Relaxed structures from a DFT study of interstitial O at the coincidence interface of NiAl(110) with Si-terminated 3C-SiC(111)

They can include metastable forms and reference structures, such as a clean host or a free molecule. Learned potentials proposed many of the starting structures, and made any amorphous part.

A slab (Al60C56Ni60Si56, net moment 3.8 μB), relaxed in r2SCAN with the first 48 atoms held:
232
Lattice="0 8.0993 0 -14.3177 0 0 0 0 33.24" pbc="T T F"
Si -14.271 0.016 14.029
Si -2.995 0.574 14.04
Si -0.983 2.911 14
Si -4.018 3.498 13.998
Si -13.252 5.197 14.044
Si -1.98 5.768 14.022
Si -5.034 6.35 14.031
Si -8.126 6.944 14.022
Si -6.059 1.154 14.105
Si -9.154 1.729 14.142
Si -12.248 2.318 14.051
Si -7.07 4.089 14.058
Si -10.185 4.643 14.057
Si -11.228 7.547 14.056
C -2.678 2.324 14.635
C -5.705 2.917 14.592
C -0.622 4.632 14.622
C -3.672 5.217 14.618
C -12.92 6.954 14.571
C -1.64 7.537 14.625
C -4.682 0.003 14.721
C -10.888 1.192 14.744
C -13.958 1.771 14.692
C -8.787 3.513 14.713
C -11.867 4.051 14.686
C -6.752 5.821 14.674
C -9.829 6.373 14.699
C -7.776 0.564 14.789
Al -10.721 2.905 16.445
Ni -0.546 0.825 16.458
Ni -3.714 1.017 16.47
Al -13.605 2.851 16.503
Al -2.242 3.004 16.506
Al -5.167 3.062 16.527
Ni -9.293 4.966 16.465
Al -13.447 6.874 16.506
Al -2.092 6.977 16.52
Al -7.948 3.015 16.563
Ni -12.108 4.766 16.646
Ni -0.666 4.854 16.634
Ni -3.642 5.084 16.633
Ni -6.503 5.178 16.638
Al -10.624 6.894 16.598
Al -7.863 7.052 16.592
Al -5.022 7.127 16.579
Ni -11.882 0.852 16.651
Ni -6.678 0.978 16.685
Ni -9.283 0.918 16.761
Si -3.043 0.545 6.503
Si -6.113 1.128 6.517
Si -9.175 1.707 6.526
Si -12.236 2.283 6.516
Si -0.994 2.859 6.503
Si -4.074 3.435 6.507
Si -7.14 4.017 6.522
Si -10.19 4.599 6.529
Si -13.256 5.173 6.511
Si -2.015 5.747 6.5
Si -5.091 6.332 6.507
Si -8.15 6.918 6.521
Si -11.213 7.49 6.519
Si -14.284 8.065 6.504
C -7.807 0.559 7.127
C -10.872 1.133 7.125
C -13.941 1.711 7.103
C -2.698 2.289 7.097
C -5.77 2.87 7.12
C -8.831 3.446 7.137
C -11.889 4.026 7.121
C -0.642 4.603 7.099
C -3.719 5.182 7.096
C -6.787 5.762 7.114
C -9.845 6.344 7.124
C -12.914 6.919 7.11
C -1.67 7.493 7.095
C -4.743 8.075 7.104
Si -7.803 0.566 9.031
Si -10.869 1.142 9.027
Si -13.94 1.717 9.007
Si -2.695 2.296 9.002
Si -5.763 2.876 9.025
Si -8.825 3.453 9.039
Si -11.887 4.032 9.025
Si -0.64 4.612 9.001
Si -3.713 5.191 9
Si -6.781 5.771 9.017
Si -9.844 6.352 9.027
Si -12.912 6.925 9.014
Si -1.666 7.501 9
Si -4.737 8.082 9.01
C -12.57 0.569 9.634
C -1.327 1.146 9.612
C -4.396 1.723 9.628
C -13.591 3.458 9.622
C -2.342 4.041 9.605
C -5.413 4.623 9.626
C -8.478 5.201 9.643
C -11.542 5.779 9.639
C -0.294 6.355 9.62
C -3.367 6.934 9.616
C -6.435 7.513 9.634
C -7.46 2.303 9.662
C -10.523 2.88 9.66
C -9.501 8.096 9.65
Si -9.499 0.006 11.547
Si -12.573 0.575 11.53
Si -1.327 1.154 11.507
Si -4.391 1.73 11.529
Si -13.593 3.47 11.516
Si -2.339 4.053 11.497
Si -5.405 4.628 11.521
Si -8.472 5.2 11.537
Si -11.544 5.78 11.537
Si -0.29 6.361 11.52
Si -3.358 6.941 11.515
Si -6.424 7.523 11.531
Si -7.451 2.308 11.568
Si -10.519 2.886 11.561
C -14.276 0.018 12.13
C -3.024 0.584 12.137
C -0.978 2.897 12.112
C -4.032 3.479 12.106
C -13.238 5.202 12.132
C -1.989 5.793 12.116
C -5.059 6.376 12.136
C -8.129 6.953 12.148
C -6.089 1.149 12.181
C -9.153 1.736 12.216
C -12.23 2.316 12.159
C -7.105 4.06 12.155
C -10.169 4.632 12.162
C -11.192 7.531 12.16
Al -2.14 0.927 18.433
Al -13.555 0.881 18.5
Al -5.041 0.972 18.535
Ni -0.726 2.916 18.514
Ni -6.505 3.005 18.52
Ni -3.637 2.976 18.472
Al -2.143 4.974 18.547
Ni -12.105 6.943 18.514
Ni -3.558 7.025 18.528
Ni -0.651 6.974 18.45
Ni -12.136 2.877 18.555
Ni -9.332 2.938 18.552
Al -13.569 4.924 18.568
Al -10.701 4.937 18.573
Al -7.903 4.995 18.581
Al -5.036 5.017 18.58
Ni -9.277 7.006 18.615
Ni -6.454 7.057 18.616
Al -10.706 0.898 18.679
Al -7.895 0.95 18.699
Ni -3.56 0.916 20.499
Ni -0.716 0.933 20.487
Al -2.153 2.939 20.545
Al -2.122 7.004 20.547
Ni -12.184 0.933 20.606
Ni -6.421 0.908 20.624
Al -13.606 2.937 20.57
Al -10.737 2.947 20.616
Al -5.011 2.949 20.569
Al -7.874 2.957 20.614
Ni -12.17 4.963 20.578
Ni -9.307 4.976 20.59
Ni -6.437 4.982 20.588
Ni -3.565 4.97 20.579
Ni -0.712 4.968 20.573
Al -13.594 6.995 20.558
Al -10.743 6.986 20.622
Al -7.868 6.995 20.647
Al -4.986 7.005 20.597
Ni -9.306 0.918 20.698
Al -13.625 0.921 22.588
Al -10.76 0.922 22.644
Al -7.85 0.921 22.649
Al -4.975 0.921 22.597
Al -2.139 0.92 22.558
Ni -12.187 2.947 22.64
Ni -9.305 2.934 22.647
Ni -6.419 2.936 22.627
Ni -3.561 2.951 22.608
Ni -0.719 2.951 22.619
Al -13.602 4.974 22.599
Al -10.741 4.972 22.615
Al -7.868 4.967 22.618
Al -4.998 4.966 22.605
Al -2.138 4.97 22.596
Ni -12.189 7.006 22.631
Ni -3.557 6.987 22.626
Ni -0.718 6.989 22.605
Ni -9.308 7.007 22.664
Ni -6.416 6.992 22.656
Ni -12.193 0.922 24.631
Ni -9.305 0.918 24.641
Ni -6.412 0.917 24.634
Ni -3.556 0.92 24.605
Ni -0.724 0.921 24.603
Al -13.611 2.944 24.646
Al -7.86 2.947 24.649
Al -4.994 2.946 24.638
Al -2.144 2.945 24.635
Ni -12.18 4.964 24.621
Ni -9.305 4.971 24.619
Ni -6.426 4.976 24.621
Ni -3.564 4.973 24.621
Ni -0.716 4.963 24.621
Al -13.61 6.992 24.64
Al -2.135 6.994 24.637
Al -10.742 2.946 24.654
Al -10.749 6.992 24.655
Al -7.864 6.993 24.663
Al -4.988 6.995 24.652
Ni -12.178 2.94 26.56
Ni -9.3 2.941 26.556
Ni -6.425 2.945 26.554
Ni -3.569 2.947 26.552
Ni -0.721 2.945 26.558
Ni -12.182 6.993 26.56
Ni -9.309 6.997 26.562
Ni -6.424 6.998 26.565
Ni -3.559 6.993 26.56
Ni -0.714 6.991 26.556
Al -13.613 0.919 26.748
Al -10.744 0.92 26.747
Al -7.862 0.921 26.745
Al -4.989 0.921 26.746
Al -2.141 0.92 26.743
Al -13.601 4.967 26.744
Al -10.737 4.968 26.742
Al -7.868 4.969 26.74
Al -5.001 4.97 26.742
Al -2.141 4.969 26.743

A slab (Al60C56Ni60OSi56, net moment 11.5 μB), relaxed in r2SCAN with the first 48 atoms held:
233
Lattice="0 8.0993 0 -14.3177 0 0 0 0 33.24" pbc="T T F"
Si -14.271 0.016 14.029
Si -2.995 0.574 14.04
Si -0.983 2.911 14
Si -4.018 3.498 13.998
Si -13.252 5.197 14.044
Si -1.98 5.768 14.022
Si -5.034 6.35 14.031
Si -8.126 6.944 14.022
Si -6.059 1.154 14.105
Si -9.154 1.729 14.142
Si -12.248 2.318 14.051
Si -7.07 4.089 14.058
Si -10.185 4.643 14.057
Si -11.228 7.547 14.056
C -2.678 2.324 14.635
C -5.705 2.917 14.592
C -0.622 4.632 14.622
C -3.672 5.217 14.618
C -12.92 6.954 14.571
C -1.64 7.537 14.625
C -4.682 0.003 14.721
C -10.888 1.192 14.744
C -13.958 1.771 14.692
C -8.787 3.513 14.713
C -11.867 4.051 14.686
C -6.752 5.821 14.674
C -9.829 6.373 14.699
C -7.776 0.564 14.789
Al -10.721 2.905 16.445
Ni -0.546 0.825 16.458
Ni -3.714 1.017 16.47
Al -13.605 2.851 16.503
Al -2.242 3.004 16.506
Al -5.167 3.062 16.527
Ni -9.293 4.966 16.465
Al -13.447 6.874 16.506
Al -2.092 6.977 16.52
Al -7.948 3.015 16.563
Ni -12.108 4.766 16.646
Ni -0.666 4.854 16.634
Ni -3.642 5.084 16.633
Ni -6.503 5.178 16.638
Al -10.624 6.894 16.598
Al -7.863 7.052 16.592
Al -5.022 7.127 16.579
Ni -11.882 0.852 16.651
Ni -6.678 0.978 16.685
Ni -9.283 0.918 16.761
O -6.875 2.494 5.324
Si -5.1 6.342 6.426
Si -3.049 0.575 6.458
Si -6.228 1.366 6.517
Si -9.208 1.679 6.523
Si -12.243 2.279 6.516
Si -0.991 2.865 6.51
Si -7.072 3.761 6.53
Si -10.175 4.586 6.522
Si -13.254 5.173 6.508
Si -2.013 5.765 6.496
Si -8.151 6.891 6.473
Si -11.224 7.482 6.512
Si -14.288 8.072 6.495
Si -4.072 3.452 6.608
C -4.823 0.056 6.942
C -6.792 5.651 6.957
C -7.814 0.546 7.108
C -10.896 1.12 7.133
C -13.944 1.713 7.109
C -2.687 2.298 7.115
C -8.821 3.414 7.131
C -11.883 4.022 7.118
C -0.644 4.611 7.098
C -3.721 5.223 7.095
C -9.844 6.337 7.112
C -12.924 6.916 7.111
C -1.685 7.514 7.084
C -5.679 2.898 7.372
Si -4.763 0.01 8.943
Si -7.808 0.558 9.014
Si -10.875 1.136 9.029
Si -13.939 1.718 9.011
Si -2.692 2.296 9.02
Si -8.823 3.439 9.037
Si -11.887 4.031 9.022
Si -0.643 4.616 9.002
Si -3.718 5.209 9.003
Si -6.781 5.732 8.955
Si -9.844 6.347 9.015
Si -12.916 6.925 9.013
Si -1.671 7.513 8.989
Si -5.732 2.884 9.166
C -12.573 0.567 9.638
C -1.323 1.149 9.618
C -13.592 3.461 9.62
C -2.348 4.05 9.604
C -8.475 5.192 9.622
C -11.542 5.778 9.634
C -0.302 6.361 9.615
C -3.384 6.96 9.581
C -6.44 7.492 9.578
C -9.502 8.091 9.643
C -4.377 1.703 9.67
C -7.463 2.291 9.687
C -10.523 2.875 9.656
C -5.407 4.65 9.665
Si -9.5 0.003 11.543
Si -12.574 0.574 11.531
Si -1.324 1.155 11.511
Si -13.593 3.473 11.515
Si -2.343 4.057 11.498
Si -5.405 4.645 11.541
Si -8.468 5.198 11.526
Si -11.544 5.78 11.534
Si -0.293 6.365 11.517
Si -3.365 6.954 11.502
Si -6.424 7.514 11.507
Si -4.381 1.715 11.551
Si -7.46 2.301 11.581
Si -10.52 2.885 11.56
C -14.275 0.018 12.131
C -3.015 0.581 12.148
C -0.979 2.9 12.11
C -4.034 3.478 12.108
C -13.24 5.205 12.129
C -1.996 5.799 12.107
C -5.058 6.388 12.139
C -8.127 6.95 12.138
C -6.091 1.14 12.176
C -9.159 1.732 12.22
C -12.231 2.317 12.158
C -7.106 4.059 12.156
C -10.167 4.632 12.156
C -11.192 7.529 12.158
Al -2.14 0.928 18.433
Al -13.555 0.882 18.5
Al -5.041 0.973 18.535
Ni -0.726 2.917 18.514
Ni -6.505 3.006 18.519
Ni -3.637 2.977 18.471
Al -2.143 4.975 18.547
Ni -12.105 6.944 18.514
Ni -3.558 7.025 18.528
Ni -0.651 6.975 18.45
Ni -12.136 2.878 18.555
Ni -9.331 2.939 18.552
Al -13.569 4.925 18.568
Al -10.701 4.938 18.573
Al -7.903 4.996 18.581
Al -5.036 5.018 18.58
Ni -9.277 7.007 18.615
Ni -6.454 7.058 18.615
Al -10.706 0.899 18.679
Al -7.895 0.951 18.699
Ni -3.56 0.917 20.499
Ni -0.716 0.935 20.487
Al -2.153 2.941 20.545
Al -2.122 7.006 20.547
Ni -12.184 0.935 20.606
Ni -6.421 0.909 20.625
Al -13.606 2.939 20.57
Al -10.737 2.949 20.616
Al -7.873 2.959 20.614
Al -5.011 2.95 20.568
Ni -12.17 4.965 20.578
Ni -9.307 4.978 20.59
Ni -6.437 4.983 20.588
Ni -3.565 4.972 20.579
Ni -0.712 4.97 20.574
Al -13.594 6.997 20.558
Al -10.743 6.988 20.622
Al -7.868 6.996 20.647
Al -4.986 7.006 20.596
Ni -9.306 0.92 20.698
Al -13.625 0.923 22.588
Al -10.76 0.925 22.644
Al -7.849 0.923 22.649
Al -4.975 0.924 22.597
Al -2.139 0.923 22.558
Ni -12.187 2.95 22.64
Ni -9.305 2.936 22.647
Ni -6.418 2.939 22.627
Ni -3.561 2.954 22.608
Ni -0.719 2.954 22.619
Al -13.602 4.976 22.6
Al -10.741 4.974 22.615
Al -7.868 4.969 22.618
Al -4.998 4.968 22.605
Al -2.138 4.973 22.596
Ni -12.189 7.008 22.632
Ni -3.557 6.989 22.626
Ni -0.718 6.992 22.606
Ni -9.308 7.009 22.664
Ni -6.416 6.994 22.656
Ni -12.193 0.925 24.631
Ni -9.305 0.921 24.641
Ni -6.412 0.92 24.634
Ni -3.555 0.923 24.605
Ni -0.723 0.925 24.603
Al -13.611 2.947 24.646
Al -4.993 2.95 24.638
Al -2.144 2.948 24.635
Al -7.86 2.95 24.649
Ni -12.179 4.967 24.621
Ni -9.305 4.974 24.619
Ni -6.425 4.979 24.621
Ni -3.564 4.976 24.62
Ni -0.716 4.967 24.621
Al -13.61 6.995 24.64
Al -2.135 6.997 24.637
Al -10.742 2.949 24.654
Al -10.749 6.995 24.655
Al -7.864 6.996 24.662
Al -4.988 6.998 24.652
Ni -12.178 2.944 26.56
Ni -9.3 2.944 26.556
Ni -6.425 2.949 26.554
Ni -0.721 2.948 26.558
Ni -3.569 2.951 26.552
Ni -12.181 6.997 26.56
Ni -9.308 7.001 26.562
Ni -6.424 7.001 26.565
Ni -3.559 6.997 26.561
Ni -0.714 6.995 26.556
Al -13.612 0.923 26.748
Al -10.744 0.923 26.747
Al -7.862 0.924 26.745
Al -4.989 0.925 26.746
Al -2.141 0.924 26.743
Al -13.601 4.971 26.744
Al -10.737 4.971 26.742
Al -7.868 4.973 26.74
Al -5.001 4.973 26.742
Al -2.141 4.972 26.743

A slab (Al60C56Ni60OSi56, net moment 10.9 μB), relaxed in r2SCAN with the first 48 atoms held:
233
Lattice="0 8.0993 0 -14.3177 0 0 0 0 33.24" pbc="T T F"
Si -14.271 0.016 14.029
Si -2.995 0.574 14.04
Si -0.983 2.911 14
Si -4.018 3.498 13.998
Si -13.252 5.197 14.044
Si -1.98 5.768 14.022
Si -5.034 6.35 14.031
Si -8.126 6.944 14.022
Si -6.059 1.154 14.105
Si -9.154 1.729 14.142
Si -12.248 2.318 14.051
Si -7.07 4.089 14.058
Si -10.185 4.643 14.057
Si -11.228 7.547 14.056
C -2.678 2.324 14.635
C -5.705 2.917 14.592
C -0.622 4.632 14.622
C -3.672 5.217 14.618
C -12.92 6.954 14.571
C -1.64 7.537 14.625
C -4.682 0.003 14.721
C -10.888 1.192 14.744
C -13.958 1.771 14.692
C -8.787 3.513 14.713
C -11.867 4.051 14.686
C -6.752 5.821 14.674
C -9.829 6.373 14.699
C -7.776 0.564 14.789
Al -10.721 2.905 16.445
Ni -0.546 0.825 16.458
Ni -3.714 1.017 16.47
Al -13.605 2.851 16.503
Al -2.242 3.004 16.506
Al -5.167 3.062 16.527
Ni -9.293 4.966 16.465
Al -13.447 6.874 16.506
Al -2.092 6.977 16.52
Al -7.948 3.015 16.563
Ni -12.108 4.766 16.646
Ni -0.666 4.854 16.634
Ni -3.642 5.084 16.633
Ni -6.503 5.178 16.638
Al -10.624 6.894 16.598
Al -7.863 7.052 16.592
Al -5.022 7.127 16.579
Ni -11.882 0.852 16.651
Ni -6.678 0.978 16.685
Ni -9.283 0.918 16.761
O -0.042 7.969 4.797
Si -14.297 8.066 6.341
Si -6.134 1.142 6.489
Si -9.179 1.711 6.503
Si -12.251 2.254 6.481
Si -0.962 2.833 6.462
Si -4.088 3.449 6.478
Si -7.141 4.023 6.5
Si -10.173 4.61 6.501
Si -2.032 5.76 6.462
Si -5.098 6.31 6.479
Si -8.154 6.919 6.497
Si -11.208 7.499 6.491
Si -3.025 0.532 6.804
Si -13.26 5.202 6.803
C -7.811 0.56 7.119
C -10.873 1.138 7.119
C -13.943 1.686 7.093
C -2.693 2.292 7.051
C -5.77 2.871 7.111
C -8.832 3.45 7.127
C -11.898 4.026 7.07
C -0.645 4.605 7.052
C -3.72 5.178 7.096
C -6.788 5.766 7.109
C -9.847 6.348 7.119
C -12.919 6.94 7.103
C -1.666 7.485 7.104
C -4.742 8.076 7.056
Si -7.807 0.569 9.019
Si -10.867 1.141 9.015
Si -13.938 1.71 8.983
Si -2.692 2.294 9.015
Si -5.769 2.878 9.017
Si -8.822 3.457 9.028
Si -11.886 4.032 9.033
Si -0.639 4.609 9.011
Si -3.723 5.191 8.996
Si -6.784 5.769 9.01
Si -9.842 6.354 9.02
Si -12.904 6.937 9.024
Si -1.665 7.493 9.021
Si -4.742 8.079 9.024
C -12.568 0.575 9.627
C -1.325 1.145 9.607
C -4.397 1.725 9.616
C -10.523 2.882 9.643
C -13.592 3.453 9.608
C -2.342 4.041 9.585
C -5.415 4.622 9.619
C -8.478 5.203 9.635
C -11.541 5.779 9.633
C -0.291 6.353 9.616
C -3.371 6.93 9.616
C -6.437 7.514 9.62
C -9.501 8.097 9.641
C -7.461 2.305 9.651
Si -9.5 0.007 11.544
Si -12.572 0.576 11.53
Si -1.326 1.154 11.51
Si -4.393 1.73 11.532
Si -13.592 3.469 11.515
Si -2.338 4.052 11.5
Si -5.408 4.627 11.521
Si -8.472 5.201 11.535
Si -11.541 5.78 11.54
Si -0.289 6.361 11.527
Si -3.362 6.939 11.522
Si -6.425 7.523 11.531
Si -7.453 2.309 11.564
Si -10.519 2.888 11.559
C -14.276 0.018 12.122
C -3.024 0.584 12.129
C -12.23 2.317 12.149
C -0.977 2.897 12.102
C -4.031 3.479 12.095
C -7.105 4.06 12.146
C -13.238 5.201 12.122
C -1.99 5.791 12.106
C -5.061 6.375 12.129
C -8.129 6.953 12.139
C -6.089 1.15 12.17
C -9.154 1.737 12.203
C -10.168 4.632 12.155
C -11.193 7.531 12.152
Al -2.141 0.927 18.433
Ni -0.65 6.975 18.448
Al -13.555 0.882 18.5
Al -5.041 0.972 18.536
Ni -0.726 2.916 18.511
Ni -6.506 3.005 18.518
Ni -3.638 2.978 18.47
Al -2.143 4.975 18.548
Ni -12.104 6.945 18.512
Ni -3.557 7.023 18.526
Ni -12.135 2.876 18.551
Ni -9.33 2.936 18.552
Al -13.568 4.925 18.568
Al -10.701 4.937 18.574
Al -7.903 4.995 18.582
Al -5.037 5.017 18.581
Ni -9.277 7.007 18.613
Ni -6.455 7.057 18.612
Al -10.705 0.898 18.68
Al -7.894 0.95 18.7
Ni -3.56 0.915 20.5
Ni -0.716 0.934 20.487
Al -2.154 2.939 20.544
Al -2.122 7.004 20.546
Ni -12.184 0.934 20.605
Ni -6.42 0.906 20.625
Al -13.605 2.938 20.569
Al -10.737 2.948 20.615
Al -5.012 2.948 20.568
Al -7.873 2.957 20.613
Ni -12.17 4.963 20.579
Ni -9.307 4.977 20.591
Ni -6.437 4.981 20.589
Ni -3.565 4.971 20.579
Ni -0.712 4.967 20.574
Al -13.594 6.996 20.558
Al -10.743 6.987 20.621
Al -7.868 6.994 20.646
Al -4.986 7.004 20.596
Ni -9.306 0.919 20.698
Al -13.625 0.92 22.588
Al -10.76 0.922 22.643
Al -7.849 0.921 22.649
Al -4.974 0.921 22.597
Al -2.139 0.92 22.558
Ni -12.187 2.947 22.639
Ni -9.305 2.933 22.647
Ni -6.418 2.936 22.627
Ni -3.561 2.951 22.607
Ni -0.719 2.951 22.618
Al -13.602 4.973 22.6
Al -10.741 4.972 22.615
Al -7.868 4.967 22.618
Al -4.998 4.966 22.605
Al -2.138 4.97 22.596
Ni -12.189 7.006 22.632
Ni -3.557 6.987 22.626
Ni -0.718 6.988 22.606
Ni -9.308 7.007 22.663
Ni -6.415 6.992 22.656
Ni -12.193 0.922 24.63
Ni -9.305 0.918 24.641
Ni -6.412 0.917 24.634
Ni -3.556 0.92 24.605
Ni -0.723 0.921 24.603
Al -13.611 2.944 24.645
Al -7.86 2.947 24.649
Al -4.993 2.947 24.638
Al -2.144 2.945 24.635
Ni -12.179 4.964 24.621
Ni -9.305 4.97 24.619
Ni -6.425 4.976 24.621
Ni -3.563 4.973 24.62
Ni -0.715 4.963 24.62
Al -13.61 6.992 24.64
Al -2.135 6.994 24.637
Al -10.742 2.946 24.654
Al -10.749 6.992 24.655
Al -7.864 6.993 24.662
Al -4.987 6.995 24.652
Ni -12.178 2.94 26.56
Ni -9.3 2.941 26.556
Ni -6.424 2.945 26.554
Ni -3.569 2.947 26.553
Ni -0.721 2.945 26.557
Ni -12.181 6.994 26.56
Ni -9.308 6.997 26.562
Ni -6.423 6.998 26.565
Ni -3.558 6.993 26.561
Ni -0.714 6.992 26.557
Al -13.612 0.919 26.748
Al -10.744 0.92 26.746
Al -7.862 0.921 26.745
Al -4.989 0.921 26.746
Al -2.141 0.92 26.743
Al -13.601 4.967 26.744
Al -10.737 4.968 26.742
Al -7.868 4.97 26.741
Al -5 4.97 26.742
Al -2.141 4.969 26.743

A slab (Al60C56Ni60OSi56, net moment 13.5 μB), relaxed in r2SCAN with the first 48 atoms held:
233
Lattice="0 8.0993 0 -14.3177 0 0 0 0 33.24" pbc="T T F"
Si -14.271 0.016 14.029
Si -2.995 0.574 14.04
Si -0.983 2.911 14
Si -4.018 3.498 13.998
Si -13.252 5.197 14.044
Si -1.98 5.768 14.022
Si -5.034 6.35 14.031
Si -8.126 6.944 14.022
Si -6.059 1.154 14.105
Si -9.154 1.729 14.142
Si -12.248 2.318 14.051
Si -7.07 4.089 14.058
Si -10.185 4.643 14.057
Si -11.228 7.547 14.056
C -2.678 2.324 14.635
C -5.705 2.917 14.592
C -0.622 4.632 14.622
C -3.672 5.217 14.618
C -12.92 6.954 14.571
C -1.64 7.537 14.625
C -4.682 0.003 14.721
C -10.888 1.192 14.744
C -13.958 1.771 14.692
C -8.787 3.513 14.713
C -11.867 4.051 14.686
C -6.752 5.821 14.674
C -9.829 6.373 14.699
C -7.776 0.564 14.789
Al -10.721 2.905 16.445
Ni -0.546 0.825 16.458
Ni -3.714 1.017 16.47
Al -13.605 2.851 16.503
Al -2.242 3.004 16.506
Al -5.167 3.062 16.527
Ni -9.293 4.966 16.465
Al -13.447 6.874 16.506
Al -2.092 6.977 16.52
Al -7.948 3.015 16.563
Ni -12.108 4.766 16.646
Ni -0.666 4.854 16.634
Ni -3.642 5.084 16.633
Ni -6.503 5.178 16.638
Al -10.624 6.894 16.598
Al -7.863 7.052 16.592
Al -5.022 7.127 16.579
Ni -11.882 0.852 16.651
Ni -6.678 0.978 16.685
Ni -9.283 0.918 16.761
Si -3.042 0.544 6.5
Si -6.113 1.128 6.512
Si -9.175 1.708 6.521
Si -12.237 2.284 6.515
Si -0.993 2.858 6.503
Si -4.07 3.438 6.506
Si -7.136 4.019 6.519
Si -10.193 4.599 6.524
Si -13.256 5.174 6.51
Si -2.016 5.751 6.498
Si -5.09 6.333 6.503
Si -8.154 6.916 6.517
Si -11.215 7.493 6.516
Si -14.284 8.065 6.504
C -7.809 0.558 7.125
C -10.873 1.135 7.125
C -13.941 1.709 7.106
C -2.697 2.289 7.099
C -5.767 2.87 7.119
C -8.83 3.448 7.134
C -11.891 4.026 7.123
C -0.644 4.603 7.098
C -3.719 5.183 7.098
C -6.787 5.764 7.114
C -9.85 6.344 7.125
C -12.915 6.918 7.112
C -1.67 7.495 7.097
C -4.742 8.076 7.104
Si -7.803 0.566 9.028
Si -10.869 1.142 9.027
Si -13.94 1.716 9.009
Si -2.695 2.296 9.003
Si -5.763 2.876 9.024
Si -8.824 3.454 9.037
Si -11.888 4.032 9.027
Si -0.64 4.611 9.002
Si -3.714 5.191 9.002
Si -6.781 5.771 9.017
Si -9.845 6.351 9.027
Si -12.912 6.924 9.015
Si -1.667 7.501 9.002
Si -4.737 8.082 9.008
C -12.569 0.569 9.634
C -1.327 1.146 9.613
C -4.396 1.723 9.628
C -13.592 3.458 9.622
C -2.342 4.041 9.605
C -5.414 4.623 9.625
C -8.479 5.201 9.642
C -11.542 5.778 9.64
C -0.294 6.355 9.62
C -3.367 6.933 9.616
C -6.436 7.513 9.633
C -9.501 8.096 9.649
C -7.46 2.304 9.659
C -10.522 2.881 9.658
Si -9.499 0.006 11.547
Si -12.573 0.575 11.53
Si -1.327 1.154 11.508
Si -4.392 1.73 11.529
Si -13.593 3.47 11.517
Si -2.339 4.053 11.498
Si -5.405 4.628 11.521
Si -8.472 5.2 11.536
Si -11.544 5.78 11.538
Si -0.29 6.361 11.52
Si -3.358 6.941 11.515
Si -6.425 7.523 11.53
Si -7.451 2.308 11.567
Si -10.519 2.886 11.561
C -14.276 0.018 12.13
C -3.024 0.584 12.137
C -0.978 2.897 12.111
C -4.032 3.479 12.106
C -13.238 5.202 12.132
C -1.989 5.793 12.116
C -5.059 6.376 12.135
C -8.129 6.953 12.147
C -6.089 1.149 12.18
C -9.153 1.736 12.214
C -12.23 2.316 12.158
C -7.105 4.06 12.154
C -10.169 4.632 12.162
C -11.192 7.531 12.16
Al -2.141 0.925 18.433
Al -13.554 0.879 18.5
Al -5.04 0.971 18.537
Ni -0.726 2.912 18.511
Ni -6.504 3.003 18.52
Ni -3.636 2.975 18.471
Al -2.141 4.972 18.549
Ni -12.105 6.942 18.514
Ni -3.556 7.023 18.529
Ni -0.652 6.974 18.453
Ni -12.137 2.875 18.554
Ni -9.332 2.936 18.552
Al -13.571 4.922 18.569
Al -10.703 4.935 18.572
Al -7.903 4.993 18.579
Al -5.036 5.015 18.579
Ni -9.278 7.002 18.612
Ni -6.454 7.055 18.613
Al -10.707 0.897 18.68
Al -7.895 0.948 18.699
Ni -3.558 0.911 20.506
Ni -0.716 0.919 20.482
Al -2.153 2.935 20.543
Al -2.121 6.998 20.55
Ni -12.184 0.929 20.611
Ni -6.421 0.906 20.625
Al -13.606 2.932 20.568
Al -10.737 2.943 20.615
Al -5.012 2.944 20.568
Al -7.873 2.953 20.615
Ni -12.171 4.96 20.575
Ni -9.307 4.973 20.585
Ni -6.437 4.979 20.583
Ni -3.564 4.969 20.576
Ni -0.712 4.957 20.584
Al -13.595 6.99 20.562
Al -10.745 6.984 20.621
Al -7.869 6.992 20.642
Al -4.985 7.002 20.595
Ni -9.307 0.918 20.698
Al -13.625 0.922 22.59
Al -4.969 0.915 22.604
Al -2.139 0.922 22.56
Ni -12.19 2.942 22.637
Ni -9.309 2.924 22.649
Ni -6.415 2.927 22.629
Ni -3.558 2.948 22.607
Ni -0.719 2.965 22.61
Al -13.603 4.976 22.608
Al -10.737 4.966 22.605
Al -7.869 4.958 22.614
Al -5.003 4.96 22.595
Al -2.138 4.973 22.603
Ni -12.194 7.002 22.636
Ni -6.42 6.988 22.645
Ni -3.554 6.984 22.628
Ni -0.718 6.997 22.617
Al -10.766 0.915 22.65
Al -7.85 0.915 22.653
Ni -9.305 7.003 22.652
Ni -9.313 0.907 24.648
Ni -6.404 0.905 24.64
Ni -3.533 0.9 24.638
Ni -0.725 0.939 24.586
Al -13.61 2.947 24.638
Al -10.743 2.929 24.648
Al -7.86 2.931 24.646
Al -4.993 2.929 24.633
Al -2.146 2.948 24.627
Ni -12.156 4.956 24.606
Ni -9.303 4.953 24.618
Ni -6.428 4.959 24.62
Ni -3.587 4.965 24.605
Al -10.732 6.983 24.633
Al -5.005 6.986 24.629
Ni -12.216 0.902 24.663
Ni -0.716 5.004 24.653
Al -13.608 6.99 24.657
Al -7.864 6.981 24.651
Al -2.138 6.992 24.651
Ni -0.723 3.019 26.513
Ni -12.112 6.967 26.531
Ni -3.627 6.969 26.53
Ni -12.164 2.911 26.559
Ni -9.3 2.915 26.553
Ni -6.425 2.921 26.552
Ni -3.582 2.918 26.552
Ni -0.715 6.848 26.598
Ni -9.296 6.975 26.555
Ni -6.435 6.976 26.558
Al -7.862 0.899 26.747
Al -13.548 4.929 26.73
Al -10.722 4.94 26.749
Al -7.868 4.946 26.738
Al -5.016 4.942 26.749
Al -2.197 4.932 26.731
Al -13.597 0.928 26.814
Al -10.734 0.897 26.769
Al -4.999 0.899 26.769
Al -2.155 0.928 26.813
O -0.716 0.355 27.73
